Relaxed crystal structures

CuZn2GaSe4 (I-4), relaxed in r2SCAN:
{"group": "I-4", "cell": {"a": 5.622, "c": 11.263}, "sites": [["Zn", "2a", 0, 0, 0], ["Cu", "2c", 0, 0.5, 0.25], ["Ga", "2b", 0, 0, 0.5], ["Zn", "2d", 0, 0.5, 0.75], ["Se", "8g", 0.2437, 0.2509, 0.3734]]}

CuZn2GaS4 (I-4), relaxed in r2SCAN:
{"group": "I-4", "cell": {"a": 5.34, "c": 10.706}, "sites": [["Zn", "2a", 0, 0, 0], ["Cu", "2c", 0, 0.5, 0.25], ["Ga", "2b", 0, 0, 0.5], ["Zn", "2d", 0, 0.5, 0.75], ["S", "8g", 0.2431, 0.2491, 0.3744]]}

CuZn2AlS4 (I-4), relaxed in r2SCAN:
{"group": "I-4", "cell": {"a": 5.332, "c": 10.663}, "sites": [["Zn", "2a", 0, 0, 0], ["Cu", "2c", 0, 0.5, 0.25], ["Al", "2b", 0, 0, 0.5], ["Zn", "2d", 0, 0.5, 0.75], ["S", "8g", 0.2411, 0.2461, 0.3758]]}

CuAlSi2As4 (I-4), relaxed in r2SCAN:
{"group": "I-4", "cell": {"a": 5.553, "c": 10.918}, "sites": [["Si", "2a", 0, 0, 0], ["Cu", "2c", 0, 0.5, 0.25], ["Al", "2b", 0, 0, 0.5], ["Si", "2d", 0, 0.5, 0.75], ["As", "8g", 0.2565, 0.2576, 0.3705]]}

CuAlGeSiAs4 (I-4), relaxed in r2SCAN:
{"group": "I-4", "cell": {"a": 5.587, "c": 11.066}, "sites": [["Si", "2a", 0, 0, 0], ["Cu", "2c", 0, 0.5, 0.25], ["Al", "2b", 0, 0, 0.5], ["Ge", "2d", 0, 0.5, 0.75], ["As", "8g", 0.2502, 0.2643, 0.373]]}

ScCuSi2As4 (I-4), relaxed in r2SCAN:
{"group": "I-4", "cell": {"a": 5.784, "c": 10.667}, "sites": [["Si", "2a", 0, 0, 0], ["Cu", "2c", 0, 0.5, 0.25], ["Sc", "2b", 0, 0, 0.5], ["Si", "2d", 0, 0.5, 0.75], ["As", "8g", 0.2739, 0.2668, 0.3667]]}

CuGaSi2As4 (I-4), relaxed in r2SCAN:
{"group": "I-4", "cell": {"a": 5.546, "c": 10.941}, "sites": [["Si", "2a", 0, 0, 0], ["Cu", "2c", 0, 0.5, 0.25], ["Ga", "2b", 0, 0, 0.5], ["Si", "2d", 0, 0.5, 0.75], ["As", "8g", 0.2554, 0.2587, 0.37]]}

CuZn2AlTe4 (I-4), relaxed in r2SCAN:
{"group": "I-4", "cell": {"a": 6.071, "c": 12.131}, "sites": [["Zn", "2a", 0, 0, 0], ["Cu", "2c", 0, 0.5, 0.25], ["Al", "2b", 0, 0, 0.5], ["Zn", "2d", 0, 0.5, 0.75], ["Te", "8g", 0.2436, 0.2536, 0.3723]]}

CuZn2GaTe4 (I-4), relaxed in r2SCAN:
{"group": "I-4", "cell": {"a": 6.07, "c": 12.137}, "sites": [["Zn", "2a", 0, 0, 0], ["Cu", "2c", 0, 0.5, 0.25], ["Ga", "2b", 0, 0, 0.5], ["Zn", "2d", 0, 0.5, 0.75], ["Te", "8g", 0.2438, 0.2547, 0.3717]]}

CuZn2GaS4 (P2221), relaxed in r2SCAN:
{"group": "P222_1", "cell": {"a": 10.636, "b": 5.371, "c": 5.341}, "sites": [["Cu", "2a", 0.8779, 0, 0], ["Ga", "2b", 0.1221, 0.5, 0], ["Zn", "2a", 0.3722, 0, 0], ["Zn", "2b", 0.6278, 0.5, 0], ["S", "2c", 0, 0.2486, 0.25], ["S", "2d", 0.5, 0.2481, 0.25], ["S", "4e", 0.2442, 0.7512, 0.2492]]}
